Relaxed structures from a DFT study of these cases:
- bis(cyclopentadienyl)dimethylhafnium adsorbed on a full inhibitor layer of ethanol (bound by EtOH → C2H5O* + ½ H2; 6.7 per nm²) on bare W(110)
- the reaction [C2H5O]* + HfCp2Me2 → Me* + [C2H5O]Hf(C5H5)2Me (HfCp2Me2 = bis(cyclopentadienyl)dimethylhafnium) at a full inhibitor layer of ethanol (bound by EtOH → C2H5O* + ½ H2; 6.7 per nm²) on bare W(110)
- the reaction HfCp2Me2 → Hf(C5H5)2Me* + Me* (HfCp2Me2 = bis(cyclopentadienyl)dimethylhafnium) at a full inhibitor layer of ethanol (bound by EtOH → C2H5O* + ½ H2; 6.7 per nm²) on bare W(110)
- bis(cyclopentadienyl)dimethylhafnium adsorbed on a full inhibitor layer of ethanol (bound by EtOH → C2H5O* + ½ H2; 6.7 per nm²), less one molecule per cell, on bare W(110)
- the reaction HfCp2Me2 → Hf(C5H5)2Me* + Me* (HfCp2Me2 = bis(cyclopentadienyl)dimethylhafnium) at a full inhibitor layer of ethanol (bound by EtOH → C2H5O* + ½ H2; 6.7 per nm²), less one molecule per cell, on bare W(110)
- the reaction [C2H5O]* + HfCp2Me2 → Me* + [C2H5O]Hf(C5H5)2Me (HfCp2Me2 = bis(cyclopentadienyl)dimethylhafnium) at a full inhibitor layer of ethanol (bound by EtOH → C2H5O* + ½ H2; 6.7 per nm²), less one molecule per cell, on bare W(110)

They can include metastable forms and reference structures, such as a clean host or a free molecule. Learned potentials proposed many of the starting structures, and made any amorphous part.

A slab (C32H66HfO10W84), relaxed in r2SCAN+rVV10 with the first 42 atoms held:
193
Lattice="12.9382 0 0 -5.9863 11.47 0 0 0 30" pbc="T T F"
W 3.862 0.273 6
W 11.586 0.819 6
W 6.373 1.365 6
W 1.159 1.912 6
W 8.883 2.458 6
W 3.669 3.004 6
W -1.545 3.55 6
W 6.179 4.096 6
W 0.965 4.643 6
W 8.69 5.189 6
W 3.476 5.735 6
W -1.738 6.281 6
W 5.986 6.827 6
W 0.772 7.374 6
W 8.497 7.92 6
W 3.283 8.466 6
W -1.931 9.012 6
W 5.793 9.558 6
W 0.579 10.104 6
W -4.635 10.651 6
W 3.09 11.197 6
W 0 0 8.235
W 7.724 0.546 8.235
W 2.51 1.092 8.235
W 10.235 1.639 8.235
W 5.021 2.185 8.235
W -0.193 2.731 8.235
W 7.531 3.277 8.235
W 2.317 3.823 8.235
W 10.042 4.37 8.235
W 4.828 4.916 8.235
W -0.386 5.462 8.235
W 7.338 6.008 8.235
W 2.124 6.554 8.235
W -3.09 7.101 8.235
W 4.635 7.647 8.235
W -0.579 8.193 8.235
W 7.145 8.739 8.235
W 1.931 9.285 8.235
W -3.283 9.832 8.235
W 4.441 10.378 8.235
W -0.772 10.924 8.235
W 8.89 2.464 10.446
W 3.863 0.27 10.485
W 11.579 0.809 10.482
W 6.376 1.377 10.463
W 1.157 1.916 10.471
W 3.664 3.01 10.495
W -1.547 3.548 10.475
W 6.193 4.107 10.455
W 0.96 4.645 10.481
W 8.696 5.197 10.476
W 3.485 5.751 10.488
W -1.731 6.293 10.464
W 5.99 6.837 10.477
W 0.765 7.378 10.47
W 8.502 7.91 10.475
W 3.285 8.466 10.471
W -1.93 9.011 10.476
W 5.771 9.528 10.526
W 0.572 10.089 10.464
W -4.637 10.647 10.464
W 3.09 11.183 10.48
W 7.716 0.569 12.523
W 0.064 0.058 12.62
W 5.104 2.209 12.638
W -0.28 2.706 12.64
W 10.039 4.379 12.55
W 4.811 4.926 12.597
W 2.178 6.515 12.593
W -0.536 8.143 12.647
W 7.122 8.681 12.615
W -3.204 9.852 12.636
W 2.424 1.025 12.65
W 10.24 1.67 12.691
W 7.487 3.283 12.681
W 2.347 3.747 12.709
W -0.348 5.469 12.687
W 7.34 6.027 12.659
W -3.084 7.113 12.682
W 1.922 9.3 12.684
W 4.297 10.378 12.715
W -0.802 10.955 12.676
W 4.648 7.689 12.889
O 3.124 5.18 14.084
O 6.583 10.125 14.135
O 10.219 0.309 14.319
O 5.022 0.902 14.29
O 2.573 2.334 14.305
O -0.08 4.072 14.315
O 7.281 4.634 14.343
O -3.438 8.548 14.306
O 0.656 8.804 14.339
O 4.762 7.731 14.823
H 8.276 0.072 14.981
H 6.812 1.453 15.15
H -1.972 4.084 15.116
H 1.102 6.951 15.116
H 0.844 1.665 15.179
H 9.132 4.415 15.217
H -1.629 8.913 15.228
H -4.765 10.717 15.272
C 9.297 0.185 15.395
C -0.942 3.877 15.44
C 8.158 4.868 15.445
H 6.727 7.546 15.395
C 7.202 10.242 15.434
C 5.796 1.153 15.457
C 1.808 2.093 15.488
C 3.093 5.268 15.527
H 8.325 5.944 15.526
C 0.881 7.968 15.475
C -2.683 8.763 15.494
H 5.035 4.359 15.607
H 5.762 6.116 15.585
H -0.912 2.818 15.72
C 5.732 7.199 15.703
H 9.216 2.287 15.758
H 2.067 5.05 15.833
H 3.318 6.306 15.761
H 2.924 8.536 15.816
H 7.385 9.235 15.813
H 0.192 10.546 15.786
H 2.888 0.287 15.858
H -3.033 9.697 15.946
H 3.52 10.716 15.913
H 12.199 0.578 16.045
H 5.356 2.014 15.968
H 1.606 3.048 15.976
H -2.556 6.678 15.967
H -0.065 7.903 16.029
H 3.744 3.312 16.145
C 4.092 4.335 16.158
C 9.376 1.369 16.325
H -0.512 5.798 16.3
C 2.522 1.145 16.424
C 1.984 8.482 16.367
C 6.366 11.03 16.404
C -0.156 11.411 16.354
C -2.856 7.611 16.451
H 5.39 10.571 16.542
H 7.3 3.278 16.627
C -0.576 4.756 16.614
C 7.61 4.316 16.745
H 10.347 1.426 16.818
H -3.899 7.518 16.767
H 1.745 9.463 16.778
H -1.148 11.192 16.752
H 3.378 1.606 16.918
H 8.607 1.293 17.098
H 0.375 4.467 17.066
H 6.754 4.891 17.098
C 5.454 7.564 17.148
H 6.509 0.107 17.196
H 1.835 0.802 17.2
H 4.286 4.635 17.191
H 2.11 7.798 17.212
H -2.246 7.754 17.344
H 5.434 8.644 17.295
H -1.351 4.674 17.382
H 6.87 11.058 17.374
H 8.386 4.357 17.515
H 4.498 7.161 17.486
H 6.238 7.147 17.787
H -0.555 9.29 17.995
H -2.953 10.18 18.033
H -0.463 6.692 18.675
H 8.149 8.391 18.825
C -0.318 8.895 18.97
C -3.35 10.076 19.031
H -3.119 6.308 19.066
C -0.248 7.528 19.324
C -4.33 9.145 19.444
C -2.995 6.517 20.135
C 0.016 9.659 20.118
H 3.702 0.206 20.162
H 0.07 10.736 20.168
C -2.997 10.865 20.156
H -2.339 5.737 20.537
H 8.957 6.394 20.597
Hf -2.169 8.551 20.606
C 0.115 7.448 20.686
C -4.571 9.347 20.82
C 0.287 8.762 21.174
H 0.207 6.541 21.264
C -3.755 10.412 21.258
H 7.702 8.764 21.438
H 0.549 9.031 22.185
H -3.699 10.792 22.266
C -2.205 8.332 22.835
H -1.586 7.482 23.144
H -3.226 8.145 23.184
H -1.839 9.205 23.387

A slab (C32H66HfO10W84), relaxed in r2SCAN+rVV10 with the first 42 atoms held:
193
Lattice="12.9382 0 0 -5.9863 11.47 0 0 0 30" pbc="T T F"
W 3.862 0.273 6
W 11.586 0.819 6
W 6.373 1.365 6
W 1.159 1.912 6
W 8.883 2.458 6
W 3.669 3.004 6
W -1.545 3.55 6
W 6.179 4.096 6
W 0.965 4.643 6
W 8.69 5.189 6
W 3.476 5.735 6
W -1.738 6.281 6
W 5.986 6.827 6
W 0.772 7.374 6
W 8.497 7.92 6
W 3.283 8.466 6
W -1.931 9.012 6
W 5.793 9.558 6
W 0.579 10.104 6
W -4.635 10.651 6
W 3.09 11.197 6
W 0 0 8.235
W 7.724 0.546 8.235
W 2.51 1.092 8.235
W 10.235 1.639 8.235
W 5.021 2.185 8.235
W -0.193 2.731 8.235
W 7.531 3.277 8.235
W 2.317 3.823 8.235
W 10.042 4.37 8.235
W 4.828 4.916 8.235
W -0.386 5.462 8.235
W 7.338 6.008 8.235
W 2.124 6.554 8.235
W -3.09 7.101 8.235
W 4.635 7.647 8.235
W -0.579 8.193 8.235
W 7.145 8.739 8.235
W 1.931 9.285 8.235
W -3.283 9.832 8.235
W 4.441 10.378 8.235
W -0.772 10.924 8.235
W 8.89 2.463 10.446
W 3.863 0.269 10.486
W 11.578 0.809 10.482
W 6.376 1.376 10.462
W 1.158 1.916 10.47
W 3.663 3.009 10.496
W -1.547 3.549 10.475
W 6.193 4.107 10.455
W 0.961 4.645 10.482
W 8.695 5.196 10.476
W 3.484 5.751 10.489
W -1.731 6.292 10.464
W 5.989 6.836 10.477
W 0.765 7.378 10.47
W 8.502 7.909 10.474
W 3.285 8.467 10.474
W -1.931 9.011 10.477
W 5.77 9.528 10.525
W 0.572 10.089 10.464
W -4.637 10.647 10.462
W 3.09 11.182 10.481
W 7.715 0.567 12.523
W 0.059 0.06 12.613
W 5.103 2.207 12.636
W -0.283 2.71 12.642
W 10.038 4.38 12.55
W 4.81 4.923 12.6
W 2.176 6.513 12.595
W -0.54 8.144 12.646
W 7.12 8.679 12.611
W -3.212 9.853 12.636
W 2.421 1.026 12.652
W 10.239 1.672 12.69
W 7.486 3.282 12.68
W 2.345 3.745 12.71
W -0.347 5.47 12.686
W 7.339 6.025 12.66
W -3.087 7.113 12.681
W 1.921 9.299 12.685
W 4.3 10.378 12.724
W -0.804 10.954 12.675
W 4.645 7.684 12.889
O 3.12 5.176 14.086
O 6.529 10.133 14.111
O 10.196 0.321 14.321
O 5.008 0.901 14.286
O 2.554 2.335 14.311
O -0.09 4.079 14.32
O 7.273 4.629 14.342
O -3.456 8.55 14.304
O 0.646 8.81 14.338
O 4.757 7.725 14.825
H 8.235 0.122 14.949
H -1.983 4.157 15.115
H 1.07 6.956 15.122
H 6.769 1.49 15.178
H 0.812 1.668 15.165
H 9.115 4.387 15.226
H -1.667 8.983 15.235
H -4.825 10.696 15.268
C 9.253 0.204 15.379
C -0.965 3.894 15.437
C 8.146 4.853 15.449
H 6.719 7.487 15.391
C 7.138 10.228 15.419
C 5.758 1.16 15.467
C 1.777 2.086 15.485
C 3.067 5.269 15.529
H 8.326 5.926 15.531
C 0.856 7.976 15.478
C -2.711 8.769 15.497
H 4.981 4.301 15.613
H 5.716 6.084 15.588
H -0.984 2.829 15.693
C 5.715 7.168 15.704
H 2.851 0.274 15.837
H 9.217 2.301 15.771
H 2.036 5.058 15.818
H 3.292 6.308 15.759
H 2.903 8.527 15.832
H 7.309 9.214 15.785
H 0.21 10.563 15.776
H -2.479 6.68 15.904
H 3.443 10.721 15.885
H 5.285 2.002 15.979
H 1.578 3.037 15.981
H -0.095 7.923 16.025
H -3.112 9.668 15.979
H 12.16 0.57 16.054
H 3.673 3.326 16.248
C 4.052 4.337 16.187
C 9.345 1.371 16.328
H -0.452 5.774 16.346
C -0.177 11.407 16.348
C 2.478 1.122 16.414
C -2.819 7.582 16.42
C 1.958 8.479 16.378
C 6.305 11.013 16.395
H 5.321 10.567 16.518
H 7.269 3.271 16.628
C -0.568 4.729 16.634
C 7.583 4.308 16.746
H -3.852 7.429 16.741
H -1.174 11.151 16.713
H 10.308 1.398 16.838
H 1.727 9.46 16.792
H 3.328 1.572 16.928
H 8.561 1.304 17.086
H 0.363 4.385 17.089
H 6.728 4.887 17.091
C 5.449 7.545 17.147
H 6.459 0.111 17.211
H 1.781 0.764 17.174
H 4.283 4.69 17.196
H 2.074 7.789 17.22
H -2.209 7.729 17.313
H 5.473 8.625 17.294
H -1.355 4.667 17.392
H 6.803 11.015 17.369
H 8.354 4.346 17.522
H 4.475 7.183 17.481
H 6.212 7.096 17.791
H -0.531 9.28 18.093
H -2.88 10.245 18.065
H 8.164 8.425 18.618
H -0.499 6.662 18.698
H -3.168 6.274 18.955
C -3.352 10.089 19.022
C -0.351 8.853 19.068
C -4.361 9.143 19.309
C -0.313 7.476 19.383
C -3.109 6.463 20.032
C -3.081 10.813 20.212
H 3.616 0.149 20.316
C -0.075 9.579 20.256
H -0.016 10.653 20.343
H 8.815 6.341 20.43
H -2.486 5.669 20.459
Hf -2.291 8.477 20.596
C -4.704 9.272 20.672
C -0.026 7.351 20.759
H 7.524 8.66 21.206
C -3.921 10.307 21.228
H 0.028 6.426 21.312
C 0.13 8.647 21.297
H 0.339 8.883 22.329
H -3.942 10.632 22.256
C -2.449 8.194 22.813
H -1.85 7.334 23.129
H -3.489 8.001 23.098
H -2.112 9.049 23.409

A slab (C32H66HfO10W84), relaxed in r2SCAN+rVV10 with the first 42 atoms held:
193
Lattice="12.9382 0 0 -5.9863 11.47 0 0 0 30" pbc="T T F"
W 3.862 0.273 6
W 11.586 0.819 6
W 6.373 1.365 6
W 1.159 1.912 6
W 8.883 2.458 6
W 3.669 3.004 6
W -1.545 3.55 6
W 6.179 4.096 6
W 0.965 4.643 6
W 8.69 5.189 6
W 3.476 5.735 6
W -1.738 6.281 6
W 5.986 6.827 6
W 0.772 7.374 6
W 8.497 7.92 6
W 3.283 8.466 6
W -1.931 9.012 6
W 5.793 9.558 6
W 0.579 10.104 6
W -4.635 10.651 6
W 3.09 11.197 6
W 0 0 8.235
W 7.724 0.546 8.235
W 2.51 1.092 8.235
W 10.235 1.639 8.235
W 5.021 2.185 8.235
W -0.193 2.731 8.235
W 7.531 3.277 8.235
W 2.317 3.823 8.235
W 10.042 4.37 8.235
W 4.828 4.916 8.235
W -0.386 5.462 8.235
W 7.338 6.008 8.235
W 2.124 6.554 8.235
W -3.09 7.101 8.235
W 4.635 7.647 8.235
W -0.579 8.193 8.235
W 7.145 8.739 8.235
W 1.931 9.285 8.235
W -3.283 9.832 8.235
W 4.441 10.378 8.235
W -0.772 10.924 8.235
W 8.882 2.45 10.446
W 5.992 6.832 10.446
W 3.872 0.277 10.489
W 11.574 0.811 10.49
W 6.368 1.368 10.474
W 1.159 1.906 10.475
W 3.682 2.995 10.504
W -1.551 3.538 10.47
W 6.178 4.084 10.487
W 0.956 4.629 10.495
W 8.697 5.195 10.464
W 3.487 5.761 10.471
W -1.73 6.303 10.458
W 0.764 7.384 10.466
W 8.504 7.91 10.468
W 3.286 8.465 10.491
W -1.936 9.015 10.479
W 5.765 9.524 10.523
W 0.575 10.09 10.455
W -4.647 10.643 10.461
W 3.091 11.177 10.481
W 7.682 0.571 12.524
W 10.047 4.369 12.52
W 2.41 1.017 12.608
W 2.297 3.853 12.627
W 4.865 4.91 12.566
W 7.354 6.037 12.634
W 2.127 6.492 12.609
W -0.542 8.165 12.647
W 7.078 8.662 12.593
W -3.264 9.849 12.641
W 6.951 11.449 12.599
W 10.256 1.63 12.688
W -0.294 2.69 12.721
W 7.566 3.276 12.671
W -0.407 5.496 12.663
W -3.113 7.125 12.675
W 1.901 9.323 12.683
W -0.834 10.987 12.676
W 5.082 2.168 12.834
W 4.294 10.358 12.772
W 4.578 7.586 12.926
O 1.532 2.418 14.013
O 6.375 10.081 14.102
O 4.726 3.668 14.318
O -0.494 4.152 14.302
O 7.415 4.744 14.318
O -3.356 8.513 14.346
O 0.639 8.9 14.347
O 10.172 0.335 14.357
O 4.935 0.633 14.462
C 2.178 5.353 14.55
H 2.566 4.332 14.711
O 4.7 7.48 14.843
H 8.196 0.205 14.901
H 10.482 3.904 14.896
H 9.203 5.496 15.015
H 2.976 5.957 14.979
H 1.274 5.411 15.151
H -1.51 8.253 15.227
H -4.917 10.529 15.232
C -1.449 4.017 15.341
H 1.981 7.691 15.316
H -2.16 9.883 15.302
H 0.409 10.964 15.33
C 9.187 0.285 15.376
C 1.31 2.308 15.438
C 8.232 5.15 15.411
C -2.428 8.825 15.393
C 7.007 10.154 15.406
H 5.171 5.255 15.494
H 0.3 7.208 15.477
C 0.972 8.07 15.467
C 5.831 0.401 15.558
H 6.533 1.232 15.613
H 0.384 1.746 15.551
C 4.876 4.217 15.632
H 7.668 7.205 15.615
H 2.614 0.622 15.672
H 9.073 2.389 15.687
H -1.552 6.112 15.747
H 1.151 3.312 15.833
H 7.097 9.129 15.771
H 12.008 0.516 15.936
H -1.263 3.072 15.862
H 3.636 8.908 15.852
H 3.34 10.828 15.942
H 3.374 2.173 15.98
H 6.735 3.212 16.024
C 4.398 8.14 16.041
C 2.451 1.612 16.106
H 3.886 4.236 16.102
H 8.417 4.284 16.055
C 7.594 6.279 16.188
C 9.236 1.488 16.283
C -1.404 5.179 16.296
H 6.545 6.085 16.384
H 5.3 8.651 16.379
C 6.276 11.032 16.391
C 5.831 3.499 16.552
H 5.347 10.588 16.745
H 10.194 1.566 16.799
H -0.448 5.224 16.832
C -2.975 8.527 16.771
C 0.882 8.807 16.782
H 1.58 9.647 16.826
C 5.15 0.199 16.902
H 3.033 6.681 16.924
H -3.121 7.459 16.91
H -1.516 10.819 16.891
H 8.445 1.418 17.035
H 5.385 2.619 16.998
H -2.199 5.079 17.038
H -3.924 9.034 16.952
H -0.122 9.188 16.957
H 8.099 6.413 17.147
H 4.582 1.057 17.244
H 2.235 1.503 17.172
C 3.951 7.218 17.163
H 6.919 11.211 17.256
H 6.104 4.171 17.371
H 4.718 6.484 17.414
H -2.263 8.866 17.529
H 1.127 8.116 17.594
H -0.06 11.467 17.646
H 2.422 4.368 17.761
H -0.17 2.476 17.89
H 3.772 7.826 18.054
C 2.382 4.36 18.842
H 11.393 2.114 18.934
C -0.475 2.337 18.941
H -1.403 6.706 18.928
H 10.1 4.425 19.132
H 0.05 1.437 19.28
H 2.456 2.191 19.343
H 2.252 6.527 19.336
C 2.399 3.215 19.675
C 2.297 5.503 19.674
C -1.42 6.033 19.773
C -2.219 4.861 19.902
Hf 0.183 4.207 19.988
C 2.3 3.647 21.033
C 2.269 5.068 21.017
C -0.751 6.218 21.016
C -2.015 4.319 21.184
H -0.08 7.029 21.254
H 10.491 3.402 21.557
H 2.356 3.02 21.909
C -1.097 5.143 21.878
H 2.19 5.706 21.884
H -0.755 5.001 22.892

A slab (C32H66HfO10W84), relaxed in r2SCAN+rVV10 with the first 42 atoms held:
193
Lattice="12.9382 0 0 -5.9863 11.47 0 0 0 30" pbc="T T F"
W 3.862 0.273 6
W 11.586 0.819 6
W 6.373 1.365 6
W 1.159 1.912 6
W 8.883 2.458 6
W 3.669 3.004 6
W -1.545 3.55 6
W 6.179 4.096 6
W 0.965 4.643 6
W 8.69 5.189 6
W 3.476 5.735 6
W -1.738 6.281 6
W 5.986 6.827 6
W 0.772 7.374 6
W 8.497 7.92 6
W 3.283 8.466 6
W -1.931 9.012 6
W 5.793 9.558 6
W 0.579 10.104 6
W -4.635 10.651 6
W 3.09 11.197 6
W 0 0 8.235
W 7.724 0.546 8.235
W 2.51 1.092 8.235
W 10.235 1.639 8.235
W 5.021 2.185 8.235
W -0.193 2.731 8.235
W 7.531 3.277 8.235
W 2.317 3.823 8.235
W 10.042 4.37 8.235
W 4.828 4.916 8.235
W -0.386 5.462 8.235
W 7.338 6.008 8.235
W 2.124 6.554 8.235
W -3.09 7.101 8.235
W 4.635 7.647 8.235
W -0.579 8.193 8.235
W 7.145 8.739 8.235
W 1.931 9.285 8.235
W -3.283 9.832 8.235
W 4.441 10.378 8.235
W -0.772 10.924 8.235
W 8.888 2.465 10.449
W 3.873 0.284 10.507
W 11.572 0.809 10.473
W 6.362 1.35 10.451
W 1.173 1.923 10.458
W 3.682 3.002 10.524
W -1.539 3.553 10.463
W 6.17 4.091 10.485
W 0.964 4.648 10.481
W 8.713 5.212 10.466
W 3.489 5.746 10.496
W -1.733 6.299 10.464
W 5.986 6.832 10.461
W 0.764 7.377 10.47
W 8.507 7.925 10.478
W 3.288 8.464 10.481
W -1.938 9.017 10.489
W 5.767 9.524 10.514
W 0.573 10.084 10.454
W -4.645 10.653 10.457
W 3.095 11.175 10.468
W 7.707 0.539 12.509
W 0.045 0.055 12.57
W 2.405 1.046 12.639
W -0.317 2.727 12.623
W 7.539 3.192 12.57
W 10.009 4.439 12.592
W 7.373 6.081 12.606
W 2.136 6.482 12.613
W 7.088 8.685 12.603
W 10.247 1.637 12.674
W 2.305 3.815 12.666
W 4.925 4.891 12.666
W -0.44 5.477 12.674
W -3.077 7.209 12.72
W -0.526 8.159 12.651
W 1.921 9.33 12.666
W -3.246 9.879 12.663
W -0.816 10.979 12.69
W 4.337 10.383 12.778
W 5.155 2.18 12.857
W 4.584 7.583 12.898
O 8.294 4.575 13.978
O 6.307 10.146 14.032
O 2.482 2.319 14.292
O -0.33 4.058 14.292
O 0.657 8.926 14.341
O 10.264 0.359 14.36
O -3.316 8.54 14.388
O 5.023 0.697 14.451
O 5.214 3.628 14.477
C 2.171 5.397 14.561
H 2.501 4.359 14.725
O 4.517 7.665 14.83
H 0.64 1.814 15.026
H 2.971 5.982 15.011
H 8.385 0.642 15.118
H 10.707 3.898 15.069
H 1.261 5.481 15.146
H 2.113 7.866 15.338
H -1.734 9.517 15.285
C 6.728 10.631 15.334
H -5.12 10.661 15.295
H 0.638 11.186 15.261
C 9.349 0.24 15.444
H 12.331 0.18 15.419
C 1.606 2.165 15.414
C -1.182 3.859 15.408
C 8.149 4.49 15.4
C 5.981 0.565 15.511
H 6.602 1.467 15.529
H 5.052 5.809 15.496
H 0.47 7.223 15.483
C 1.064 8.138 15.473
C -2.419 8.687 15.494
H 7.087 4.365 15.563
H -1.807 7.779 15.562
H 8.669 3.585 15.735
H 8.144 6.61 15.662
H 3.225 10.643 15.662
H 4.211 2.432 15.783
H -1.024 2.843 15.787
C 4.626 3.432 15.775
C 5.072 6.847 15.834
H 2.616 0.348 15.934
H 1.442 3.15 15.862
H 3.795 4.13 15.893
H 9.728 5.879 15.884
H 6.13 7.096 15.966
C 8.662 5.737 16.065
H -1.049 5.889 16.109
C 2.137 1.189 16.438
H 5.156 9.654 16.412
H 9.94 2.052 16.455
C -0.926 4.873 16.494
H 6.715 8.812 16.48
C 6.235 9.789 16.474
C 9.824 0.989 16.67
C -3.169 8.919 16.79
C 0.901 8.863 16.789
H -3.747 9.843 16.755
H 1.512 9.766 16.832
H -1.326 10.957 16.841
C 5.357 0.323 16.87
H 0.083 4.783 16.907
H 10.777 0.612 17.041
H 6.382 2.933 16.997
C 5.53 3.613 16.988
H 3.283 6.657 17.025
H -3.849 8.098 17.011
H -0.136 9.137 16.98
H 1.312 0.817 17.053
H 2.864 1.648 17.106
H 5.897 4.632 17.102
H 8.488 5.686 17.144
C 4.314 7 17.139
H 4.832 1.19 17.256
H -1.635 4.721 17.309
H 6.477 10.291 17.416
H 9.086 0.882 17.471
H 4.289 8.041 17.464
H 6.151 0.077 17.58
H 1.231 8.196 17.592
H -2.46 8.999 17.62
H 2.381 4.363 17.76
H 4.92 3.397 17.872
H 4.781 6.405 17.928
H -0.317 2.415 18.194
C 2.37 4.327 18.841
H -0.983 7.011 18.752
H 11.134 2.571 19.132
C -0.714 2.591 19.204
H 2.143 2.152 19.288
H 10.189 5.03 19.259
H 2.592 6.47 19.398
C 2.262 3.161 19.647
C 2.504 5.439 19.707
C -1.073 6.453 19.672
H -0.412 1.715 19.796
C -2.037 5.443 19.957
Hf 0.236 4.438 20.068
C -0.342 6.678 20.873
C 2.299 3.563 21.016
C 2.471 4.972 21.037
H 0.457 7.393 21
C -1.872 5.029 21.292
H 10.511 4.244 21.784
H 2.288 2.91 21.875
H 2.523 5.588 21.922
C -0.816 5.78 21.863
H -0.46 5.704 22.88

A slab (C20H50O10W84), relaxed in r2SCAN+rVV10 with the first 42 atoms held:
164
Lattice="12.9382 0 0 -5.9863 11.47 0 0 0 25" pbc="T T F"
W 3.862 0.273 6
W 11.586 0.819 6
W 6.373 1.365 6
W 1.159 1.912 6
W 8.883 2.458 6
W 3.669 3.004 6
W -1.545 3.55 6
W 6.179 4.096 6
W 0.965 4.643 6
W 8.69 5.189 6
W 3.476 5.735 6
W -1.738 6.281 6
W 5.986 6.827 6
W 0.772 7.374 6
W 8.497 7.92 6
W 3.283 8.466 6
W -1.931 9.012 6
W 5.793 9.558 6
W 0.579 10.104 6
W -4.635 10.651 6
W 3.09 11.197 6
W 0 0 8.235
W 7.724 0.546 8.235
W 2.51 1.092 8.235
W 10.235 1.639 8.235
W 5.021 2.185 8.235
W -0.193 2.731 8.235
W 7.531 3.277 8.235
W 2.317 3.823 8.235
W 10.042 4.37 8.235
W 4.828 4.916 8.235
W -0.386 5.462 8.235
W 7.338 6.008 8.235
W 2.124 6.554 8.235
W -3.09 7.101 8.235
W 4.635 7.647 8.235
W -0.579 8.193 8.235
W 7.145 8.739 8.235
W 1.931 9.285 8.235
W -3.283 9.832 8.235
W 4.441 10.378 8.235
W -0.772 10.924 8.235
W 6.362 1.355 10.45
W 3.872 0.283 10.505
W 11.573 0.81 10.477
W 1.168 1.916 10.458
W 8.889 2.469 10.453
W 3.677 3.011 10.527
W -1.539 3.557 10.471
W 6.168 4.096 10.49
W 0.96 4.642 10.469
W 8.711 5.212 10.471
W 3.489 5.753 10.48
W -1.731 6.297 10.468
W 5.983 6.827 10.467
W 0.767 7.368 10.476
W 8.504 7.923 10.479
W 3.292 8.472 10.479
W -1.938 9.013 10.49
W 5.768 9.523 10.517
W 0.573 10.081 10.454
W -4.643 10.651 10.458
W 3.097 11.178 10.471
W 7.707 0.539 12.506
W 0.049 0.06 12.574
W 2.409 1.045 12.639
W -0.319 2.732 12.631
W 7.536 3.198 12.567
W 2.333 3.824 12.631
W 10.009 4.443 12.602
W 7.358 6.073 12.614
W 2.136 6.476 12.561
W 7.09 8.684 12.605
W 10.257 1.642 12.681
W 4.87 4.891 12.713
W -0.39 5.476 12.697
W -3.073 7.193 12.717
W -0.527 8.149 12.66
W 1.923 9.344 12.66
W -3.238 9.878 12.661
W -0.818 10.975 12.679
W 5.151 2.176 12.848
W 4.338 10.385 12.781
W 4.574 7.585 12.887
O 8.286 4.562 13.992
O 6.321 10.145 14.03
O 2.474 2.422 14.245
O -0.258 4.102 14.316
O 0.712 8.809 14.322
O 10.27 0.355 14.364
O 5.036 0.708 14.439
O -3.304 8.527 14.377
O 5.203 3.64 14.453
O 4.454 7.685 14.817
H 0.651 1.939 15.028
H 8.424 0.712 15.167
H 10.802 4.011 15.161
H 2.214 7.728 15.228
H 0.684 11.223 15.218
H 0.601 6.996 15.305
H -1.687 9.456 15.261
C 6.746 10.591 15.343
H -5.104 10.662 15.29
C 1.629 2.277 15.395
C 8.173 4.428 15.416
H 4.909 5.791 15.412
C 1.15 7.94 15.379
H 12.318 0.123 15.476
C 9.373 0.259 15.464
C 6.002 0.576 15.491
H 6.595 1.497 15.534
C -1.08 3.939 15.463
C -2.402 8.654 15.482
H 7.124 4.238 15.605
H -1.826 7.724 15.558
H 4.143 2.465 15.729
C 4.518 3.48 15.707
H 8.752 3.545 15.709
H 3.654 4.154 15.712
H 8.071 6.539 15.735
H 3.205 10.667 15.671
H -0.937 2.92 15.841
H 1.505 3.267 15.841
C 4.904 6.802 15.817
H 2.641 0.448 15.888
H 9.695 5.877 15.91
C 8.639 5.682 16.106
H 5.944 7.036 16.07
H -0.975 5.963 16.195
H 6.797 8.7 16.342
C 2.15 1.276 16.405
H 5.229 9.521 16.43
C 6.308 9.668 16.443
H 10.087 2.022 16.477
C -0.753 4.951 16.537
C 9.907 0.968 16.691
C 0.936 8.588 16.729
H -3.668 9.88 16.736
C 5.384 0.278 16.841
H 0.304 4.909 16.813
C -3.142 8.926 16.774
H 1.53 9.5 16.822
H -1.271 10.891 16.786
H 3.046 6.437 16.864
H -0.112 8.847 16.882
H 10.838 0.523 17.047
H 1.313 0.879 16.987
H 6.176 2.992 17.037
C 5.357 3.707 16.954
H 5.767 4.712 17.03
H -3.867 8.141 16.986
H 2.856 1.713 17.108
C 4.025 6.883 17.052
H 4.829 1.12 17.244
H 8.49 5.595 17.186
H 3.873 7.923 17.348
H -1.353 4.752 17.429
H 6.602 10.095 17.407
H 6.185 0.036 17.546
H 9.171 0.902 17.497
H 1.238 7.903 17.525
H -2.433 8.964 17.605
H 4.701 3.557 17.818
H 4.483 6.355 17.89
